Relaxed surfaces of InCoPd14Th4 (C2/m)

Miller indices refer to the conventional cell with roughly a = 10.1 Å, b = 5.8 Å, c = 12.4 Å, beta = 105.2°. A slab's termination, or an adsorbate's site, needn't be the most stable one. Unless it was free, the lattice is the bulk crystal's, which may come from another functional.

A (001) slab (2 Co, 2 In, 28 Pd and 8 Th atoms), relaxed in r2SCAN with the first 8 atoms held:
40
Lattice="5.835 0 0 -0.0038 10.1576 0 0 0 25.3343" pbc="T T F"
Th 0.082 0.056 12.541
Th 2.998 5.135 12.541
Pd 3.005 0.056 12.626
Pd 1.54 2.601 12.628
Pd 4.46 2.597 12.627
Pd 0.085 5.135 12.626
Pd 1.541 7.675 12.627
Pd 4.455 7.68 12.628
Pd 1.435 2.519 7.817
Pd 5.826 5.073 7.814
Pd 4.351 7.597 7.817
Pd 2.907 10.152 7.814
Co 4.172 2.424 7.926
In 2.944 5.065 7.887
Co 1.253 7.503 7.926
In 0.024 10.144 7.887
Th 0.088 3.448 10.024
Th 3.004 8.526 10.024
Pd 1.592 0.928 10.227
Pd 4.401 0.942 10.197
Pd 3.001 3.355 10.206
Pd 1.481 6.021 10.197
Pd 4.507 6.007 10.227
Pd 0.082 8.434 10.206
Pd 0.082 1.771 15.035
Pd 1.526 4.282 15.04
Pd 4.473 4.282 15.035
Pd 2.998 6.85 15.035
Pd 1.554 9.36 15.035
Pd 4.442 9.361 15.04
Th 2.999 1.75 15.11
Th 0.08 6.829 15.11
Pd 1.533 0.901 17.416
Pd 4.461 0.903 17.418
Pd 2.997 3.449 17.418
Pd 1.541 5.982 17.418
Pd 4.449 5.98 17.416
Pd 0.078 8.528 17.418
Th 0.08 3.446 17.545
Th 2.996 8.525 17.545

A (001) slab (2 Co, 2 In, 28 Pd and 8 Th atoms), relaxed in r2SCAN:
40
Lattice="5.835 0 0 -0.0038 10.1576 0 0 0 25.2566" pbc="T T F"
Pd 0.025 1.72 7.893
Th 2.956 1.728 7.851
Pd 1.495 4.267 7.897
Pd 4.399 4.26 7.894
Th 0.036 6.807 7.851
Pd 2.94 6.799 7.893
Pd 1.48 9.339 7.894
Pd 4.411 9.346 7.897
Th 0.031 3.417 10.214
Th 2.946 8.495 10.214
Pd 4.455 0.846 10.341
Pd 1.498 0.883 10.268
Pd 2.945 3.477 10.342
Pd 1.536 5.924 10.341
Pd 4.414 5.962 10.268
Pd 0.025 8.556 10.342
Pd 0.169 1.808 12.628
In 3.086 1.808 12.628
Co 1.626 4.347 12.628
Pd 4.544 4.347 12.628
In 0.167 6.887 12.628
Pd 3.084 6.887 12.628
Pd 1.624 9.426 12.628
Co 4.542 9.426 12.628
Pd 3.228 0.139 14.915
Pd 1.717 2.77 14.916
Pd 0.308 5.218 14.915
Pd 4.633 7.849 14.916
Th 0.306 0.199 15.043
Pd 4.674 2.733 14.989
Th 3.222 5.278 15.043
Pd 1.755 7.812 14.989
Pd 0.313 1.896 17.364
Th 3.217 1.888 17.406
Pd 1.758 4.427 17.36
Pd 4.688 4.434 17.362
Th 0.297 6.967 17.406
Pd 3.228 6.975 17.364
Pd 1.769 9.513 17.362
Pd 4.673 9.506 17.36

A (110) slab (4 Co, 4 In, 56 Pd and 16 Th atoms, net moment 0.2 μB), relaxed in r2SCAN with the first 46 atoms held:
80
Lattice="5.835 0 0 -3.0861 12.1762 0 0 0 35.608" pbc="T T F"
Pd -1.545 6.273 12.727
Pd 1.369 6.271 12.73
Th -0.092 1.32 12.833
Pd 2.811 1.3 12.908
Co -1.63 11.045 13.385
Pd 1.287 11.045 13.385
Th -0.082 8.594 13.938
Pd 2.85 8.614 13.862
Pd 1.371 3.641 14.044
Pd 4.291 3.643 14.04
Pd -0.085 5.897 15.236
Th 2.827 5.981 15.249
Pd 1.415 0.935 15.296
Pd 4.248 0.991 15.334
Pd -0.172 10.668 15.896
In 2.745 10.668 15.896
Th -0.086 3.179 16.543
Pd -1.507 8.169 16.459
Pd 1.326 8.225 16.497
Pd 2.826 3.263 16.556
Pd 1.37 5.519 17.749
Pd 4.285 5.517 17.753
Pd -0.109 0.546 17.931
Th 2.823 0.566 17.855
Pd -1.632 10.291 18.408
Co 1.285 10.291 18.408
Pd -0.069 7.86 18.884
Th 2.834 7.84 18.96
Pd 1.372 2.889 19.062
Pd 4.287 2.887 19.066
Pd 4.331 0.181 20.318
Pd 2.831 5.143 20.259
Th -0.092 5.227 20.272
Pd 1.329 0.237 20.357
In -0.174 9.914 20.919
Pd 2.743 9.914 20.919
Pd 1.409 7.415 21.481
Pd -1.593 7.471 21.519
Th 2.829 2.425 21.566
Pd -0.093 2.509 21.579
Pd 1.365 4.763 22.776
Pd 4.286 4.765 22.772
Th 2.653 11.988 22.878
Pd -0.279 11.968 22.953
Co -1.634 9.537 23.43
Pd 1.283 9.537 23.43
Th 2.834 2.101 7.881
Pd -0.151 1.991 8.124
Pd -1.561 11.828 8.503
Co 1.349 11.839 8.616
Th 2.879 9.306 8.835
Pd 1.383 4.342 9.026
Pd 4.279 4.351 9.038
Pd -0.005 9.558 9.094
Th -0.064 6.717 10.041
Pd 2.86 6.691 10.116
Pd 1.335 1.746 10.39
Pd 4.263 1.716 10.404
Pd 2.7 11.316 10.864
In -0.237 11.467 11.013
Pd 1.45 8.825 11.416
Pd -1.592 8.893 11.439
Th 2.823 4.005 11.489
Pd -0.091 4.061 11.553
Pd 2.839 7.083 23.856
Pd 1.34 2.094 24.075
Pd 4.299 2.094 24.073
Th -0.09 7.069 24.075
Pd -0.102 4.336 25.262
Pd -1.706 11.586 25.332
Th 2.815 4.416 25.351
Pd 1.172 11.638 25.383
In 2.71 9.126 25.85
Pd -0.267 9.234 25.785
Pd -1.571 6.644 26.438
Pd 1.324 6.649 26.447
Pd 2.807 1.649 26.486
Th -0.103 1.547 26.676
Pd 1.315 3.792 27.615
Pd 4.309 3.798 27.614

A (11-2) slab (4 Co, 4 In, 56 Pd and 16 Th atoms, net moment 0.3 μB), relaxed in r2SCAN with the first 34 atoms held:
80
Lattice="5.835 0 0 -3.09 14.653 0 0 0 32.2891" pbc="T T F"
Th -0.092 13.691 12.614
Pd 2.831 13.621 12.662
Pd -1.548 11.161 13.34
Pd 1.372 11.16 13.336
Pd 0.101 2.898 13.972
Th 3.004 2.935 14.041
In -0.004 5.788 14.045
Pd 2.914 5.788 14.045
Th 2.823 8.641 14.049
Pd -0.109 8.678 14.118
Pd 1.541 0.415 14.75
Pd 4.455 0.417 14.754
Pd -0.093 12.608 15.428
Th 2.829 12.538 15.477
Co -1.464 7.235 16.132
Pd 1.454 7.235 16.132
Pd -1.504 10.049 16.107
Pd 1.329 10.116 16.096
Pd 1.579 4.354 16.168
Pd 4.412 4.421 16.157
Th 0.079 1.932 16.787
Pd 3.001 1.862 16.835
Pd -1.547 14.054 17.509
Pd 1.367 14.055 17.514
Pd 3.017 5.792 18.145
Th 0.085 5.829 18.215
Pd -0.006 8.682 18.219
In 2.912 8.682 18.219
Th -0.096 11.535 18.223
Pd 2.807 11.572 18.292
Pd 1.536 3.311 18.928
Pd 4.456 3.309 18.924
Pd 0.077 0.849 19.602
Th 3 0.779 19.65
Pd -1.537 13.041 8.024
Pd 1.326 13.043 8.025
Th 2.808 10.653 8.43
Pd -0.107 10.619 8.588
Pd -1.588 8.223 9.2
Pd 1.37 8.221 9.21
Th 0.071 0.09 9.739
Th -0.157 5.791 9.719
Pd 2.987 0.028 9.891
In 3.034 2.938 9.986
Pd 0.167 3.047 10.103
Pd 2.763 5.759 10.057
Pd -1.583 12.169 10.613
Pd 1.385 12.168 10.613
Th -0.098 9.608 11.261
Pd 2.815 9.729 11.266
Pd 4.227 7.218 11.926
Pd 1.506 1.478 12.006
Pd 4.526 1.451 11.974
Co 1.447 4.405 11.981
Pd 4.433 4.414 11.997
Pd 1.348 7.148 11.956
Pd -1.342 7.256 20.32
Pd 1.555 7.329 20.291
Pd -1.491 10.079 20.307
Co 1.525 10.086 20.327
Pd 1.416 12.946 20.259
Pd -1.588 13.004 20.263
Pd 0.077 4.758 21.006
Th 2.988 4.885 21.02
Pd 1.517 2.351 21.656
Pd 4.452 2.361 21.651
Pd 0.128 8.643 22.197
In 0.076 11.443 22.319
Pd 2.967 11.443 22.349
Pd -0.161 14.49 22.425
Th 2.756 14.513 22.431
Th 3.024 8.718 22.589
Pd 1.521 6.249 23.066
Pd 4.472 6.251 23.071
Pd 2.982 3.845 23.702
Th 0.068 3.795 23.882
Co -1.438 12.858 24.082
Pd 1.476 12.938 24.19
Pd 1.541 1.416 24.284
Pd 4.372 1.428 24.279

A (112) slab (4 Co, 4 In, 56 Pd and 16 Th atoms, net moment 0.1 μB), relaxed in r2SCAN with the first 32 atoms held:
80
Lattice="5.835 0 0 -3.0823 16.9755 0 0 0 29.7832" pbc="T T F"
Th -0.078 9.303 12.209
Pd 2.854 9.364 12.16
Pd -1.75 15.743 12.438
Pd 1.252 15.72 12.374
Pd 1.376 1.671 12.964
Pd 4.29 1.667 12.966
Co -1.626 11.606 13.214
Pd 1.291 11.606 13.214
Pd 1.374 4.569 13.462
Pd 4.289 4.565 13.464
Pd 4.332 7.468 13.99
Pd 1.33 7.491 14.054
Th 2.66 13.909 14.219
Pd -0.272 13.847 14.268
Th -0.249 16.791 14.708
Pd 2.663 16.851 14.768
Pd -0.169 9.816 15.015
In 2.749 9.816 15.015
Th -0.088 2.84 15.322
Pd 2.834 2.78 15.262
Th 2.838 5.723 15.811
Pd -0.066 5.784 15.762
Pd -1.667 12.14 15.977
Pd 1.166 12.163 16.041
Pd -1.711 15.063 16.569
Pd 1.209 15.067 16.567
Co 1.289 8.026 16.816
Pd 4.207 8.026 16.816
Pd 1.369 0.985 17.066
Pd 4.29 0.989 17.064
Pd 1.412 3.888 17.592
Pd 4.246 3.911 17.656
Pd 0.059 16.5 8.034
In 0.049 0.063 8.133
Th -0.06 10.003 8.203
Pd 2.882 10.009 8.27
Th 2.869 12.828 8.479
Pd -0.005 12.925 8.839
Pd 4.283 2.339 8.871
Pd 1.446 2.399 8.873
Pd 1.404 5.3 9.457
Pd 4.283 5.284 9.456
Pd -1.711 15.062 9.579
Co 1.394 15.08 9.721
Pd 1.364 8.184 9.838
Pd 4.343 8.185 9.839
Pd 1.421 11.049 10.415
Th 2.828 0.557 10.535
Pd -1.564 11.11 10.483
Pd 5.745 0.468 10.814
Th -0.075 3.489 11.019
Pd 2.846 3.447 11.16
Pd 2.707 13.363 11.347
In -0.22 13.424 11.54
Th 2.842 6.404 11.642
Pd -0.072 6.42 11.675
Pd 2.601 10.267 17.8
Th -0.3 10.39 17.869
Pd -0.281 13.233 18.352
Th 2.64 13.236 18.393
In -0.15 6.207 18.49
Pd 2.742 6.308 18.63
Pd 2.658 16.192 18.841
Th -0.26 16.181 18.959
Pd 2.829 2.277 19.422
Pd 1.174 8.561 19.528
Th -0.089 2.145 19.567
Pd 4.012 8.623 19.593
Co 4.043 4.589 20.246
Pd -1.752 11.469 20.219
Pd 1.118 11.468 20.217
Pd 1.281 4.604 20.374
Pd -1.749 14.337 20.552
Pd 1.207 14.335 20.554
Pd 1.344 0.261 21.049
Pd 4.299 0.265 21.047
Pd -0.405 6.745 21.158
Th 2.548 6.831 21.506
Th -0.34 9.633 21.835
Pd 2.559 9.629 21.766
